Relaxed crystal structures

TiWP2 (P63/mmc), relaxed in r2SCAN:
{"group": "P6_3/mmc", "cell": {"a": 3.242, "c": 12.969}, "sites": [["W", "2b", 0, 0, 0.25], ["Ti", "2a", 0, 0, 0], ["P", "4f", "1/3", "2/3", 0.1273]]}

WCrP2 (P63/mmc), relaxed in r2SCAN:
{"group": "P6_3/mmc", "cell": {"a": 3.3, "c": 12.201}, "sites": [["W", "2b", 0, 0, 0.25], ["Cr", "2a", 0, 0, 0], ["P", "4f", "1/3", "2/3", 0.1227]]}
